Relaxed point defects in Ba4HfO6 (R-3c)

Each is one defect in a periodic cell, named by the atoms that it adds and removes. Nearby atoms may have rearranged, and its site needn't be the most stable one. Unless it was free, the lattice is the bulk crystal's, which may come from another functional.

Ca in place of one Hf atom (Ba24CaHf5O36, charge -2), loosely relaxed in r2SCAN:
66
Lattice="5.1954 8.9987 0 10.3908 0 0 0 0 -12.9094" pbc="T T T"
O 9.351 4.637 -12.014
O 12.08 5.777 -12.02
O 9.734 7.574 -12.017
Ba 11.811 2.963 -11.87
Ba 7.062 6.289 -11.873
Ba 12.307 8.743 -11.866
Ba 5.194 3.006 -11.791
O 1.908 0.312 -11.527
O 9.166 1.495 -11.525
O 4.515 7.183 -11.531
Hf 10.391 5.997 -10.797
O 6.163 1.599 -9.778
O 3.495 2.862 -9.773
O 5.925 4.539 -9.772
Ba 5.19 8.991 -9.765
Ba 3.776 0.006 -9.676
Ba 8.502 3.263 -9.671
Ba 3.309 5.734 -9.678
O 11.044 4.405 -9.557
O 8.685 6.23 -9.559
O 11.443 7.36 -9.558
Hf 5.196 2.999 -8.561
O 9.711 1.574 -7.681
O 14.562 7.615 -7.677
O 6.9 8.8 -7.681
Ba 10.385 6.001 -7.574
Ba 7.088 0.24 -7.547
Ba 1.858 2.746 -7.539
Ba 6.647 6.012 -7.543
O 4.483 1.434 -7.318
O 6.907 3.164 -7.315
O 4.197 4.398 -7.317
Hf 5.197 8.997 -6.455
O 11.39 4.602 -5.592
O 8.677 5.833 -5.587
O 11.103 7.564 -5.59
Ba 8.952 2.987 -5.37
Ba 13.725 6.253 -5.359
Ba 8.495 8.756 -5.367
Ba 5.192 2.994 -5.334
O 8.686 0.199 -5.233
O 1.025 1.378 -5.229
O 5.874 7.42 -5.23
Hf 10.391 5.999 -4.346
O 4.144 1.633 -3.351
O 6.901 2.769 -3.355
O 4.545 4.589 -3.355
Ba 1.887 3.266 -3.238
Ba 7.081 5.744 -3.228
Ba 11.82 8.992 -3.232
O 9.658 4.46 -3.134
O 12.089 6.135 -3.129
O 9.426 7.403 -3.132
Ba 15.583 8.997 -3.143
Hf 5.196 2.999 -2.114
O 11.07 1.815 -1.38
O 6.425 7.508 -1.382
O 13.676 8.684 -1.376
Ba 10.385 5.993 -1.117
Ba 3.277 0.257 -1.036
Ba 8.521 2.706 -1.041
Ba 3.784 6.035 -1.042
O 5.852 1.423 -0.892
O 3.505 3.22 -0.894
O 6.235 4.356 -0.895
Ca 10.388 0.002 0.001

Ca in place of one Hf atom (Ba24CaHf5O36, atomic moments summing to 1.7 μB), loosely relaxed in r2SCAN:
66
Lattice="5.1954 8.9987 0 10.3908 0 0 0 0 -12.9094" pbc="T T T"
O 9.378 4.627 -12.014
O 12.102 5.797 -12.008
O 9.729 7.572 -12.006
Ba 12.275 8.751 -11.855
Ba 5.193 3.003 -11.795
Ba 11.832 2.973 -11.826
Ba 7.074 6.267 -11.836
O 1.878 0.254 -11.528
O 9.2 1.518 -11.548
O 4.47 7.218 -11.54
Hf 10.396 6.007 -10.775
O 6.18 1.605 -9.79
O 3.495 2.847 -9.787
O 5.912 4.552 -9.782
Ba 3.776 0.009 -9.655
Ba 10.379 0.014 -9.737
Ba 8.494 3.281 -9.646
O 11.055 4.415 -9.558
Ba 3.3 5.713 -9.641
O 8.69 6.212 -9.56
O 11.435 7.373 -9.555
Hf 5.197 2.998 -8.566
O 9.705 1.571 -7.676
O 14.564 7.621 -7.68
O 6.89 8.801 -7.689
Ba 10.392 6.005 -7.557
Ba 7.073 0.245 -7.537
Ba 1.87 2.748 -7.541
Ba 6.639 6.001 -7.528
O 4.484 1.434 -7.33
O 6.906 3.167 -7.329
O 4.193 4.394 -7.327
Hf 5.195 8.997 -6.454
O 11.394 4.603 -5.582
O 8.681 5.83 -5.58
O 11.104 7.564 -5.575
Ba 5.194 2.998 -5.351
Ba 8.946 2.999 -5.372
Ba 13.72 6.246 -5.373
Ba 8.511 8.748 -5.375
O 8.694 0.195 -5.219
O 1.023 1.377 -5.232
O 5.878 7.428 -5.227
Hf 10.389 5.998 -4.343
O 4.149 1.626 -3.355
O 4.529 4.583 -3.351
O 6.893 2.785 -3.349
Ba 12.282 3.281 -3.268
Ba 7.094 5.712 -3.266
Ba 5.212 8.994 -3.171
Ba 11.807 8.991 -3.247
O 9.675 4.447 -3.123
O 12.093 6.15 -3.123
O 9.406 7.393 -3.121
Hf 5.188 2.991 -2.134
O 11.118 1.781 -1.366
O 6.386 7.478 -1.364
O 13.712 8.74 -1.381
Ba 3.31 0.245 -1.058
Ba 8.512 2.727 -1.078
Ba 3.755 6.02 -1.077
Ba 10.392 6.002 -1.114
O 5.855 1.427 -0.901
O 3.482 3.199 -0.901
O 6.21 4.37 -0.897
Ca 0.002 -0.001 0

Ca in place of one Hf atom (Ba24CaHf5O36, charge +1, atomic moments summing to 0.9 μB), loosely relaxed in r2SCAN:
66
Lattice="5.1954 8.9987 0 10.3908 0 0 0 0 -12.9094" pbc="T T T"
O 14.459 7.594 -12.142
O 9.323 4.684 -12.033
O 9.766 7.576 -12.004
O 12.104 5.67 -11.933
Ba 7.144 6.303 -11.896
Ba 5.215 3.012 -11.828
Ba 11.862 2.994 -11.75
Ba 12.124 8.882 -11.684
O 9.35 1.65 -11.522
O 1.883 0.187 -11.404
Hf 10.4 6.008 -10.763
O 5.802 4.671 -9.857
O 6.202 1.681 -9.785
O 3.476 2.876 -9.825
Ba 15.477 8.979 -9.749
Ba 3.719 0.003 -9.601
Ba 8.497 3.326 -9.599
Ba 13.627 5.7 -9.616
O 8.678 6.201 -9.559
O 11.055 4.421 -9.517
O 11.422 7.382 -9.531
Hf 5.165 3.045 -8.596
O 9.696 1.563 -7.711
O 14.547 7.621 -7.7
O 6.848 8.823 -7.712
Ba 7.048 0.271 -7.514
Ba 1.849 2.734 -7.531
Ba 6.614 6.035 -7.548
Ba 10.359 6.006 -7.533
O 4.473 1.488 -7.359
O 6.89 3.263 -7.385
O 4.14 4.42 -7.36
Hf 10.364 0.006 -6.45
O 11.397 4.607 -5.56
O 11.087 7.596 -5.593
O 8.693 5.851 -5.527
Ba 5.236 3.033 -5.388
Ba 13.716 6.227 -5.421
Ba 8.48 8.748 -5.357
Ba 8.965 3.008 -5.346
O 8.65 0.197 -5.243
O 0.974 1.338 -5.161
O 5.853 7.439 -5.222
Hf 10.413 6.005 -4.326
O 4.283 1.567 -3.42
O 6.991 2.773 -3.385
O 4.578 4.524 -3.377
Ba 11.775 8.994 -3.377
Ba 1.897 3.184 -3.297
Ba 7.114 5.768 -3.25
Ba 15.458 8.905 -3.153
O 9.717 4.515 -3.073
O 12.189 6.236 -3.144
O 9.496 7.437 -3.101
Hf 5.294 2.934 -2.171
O 10.984 1.801 -1.546
O 6.489 7.569 -1.406
Ba 3.764 5.739 -1.156
Ba 3.41 0.232 -1.129
Ba 10.533 6.047 -1.096
O 6.038 1.384 -0.953
Ba 8.586 2.889 -1.048
O 3.562 3.046 -0.946
O 6.218 4.369 -0.921
O 13.885 8.208 -0.505
Ca 0.279 0.197 -0.031
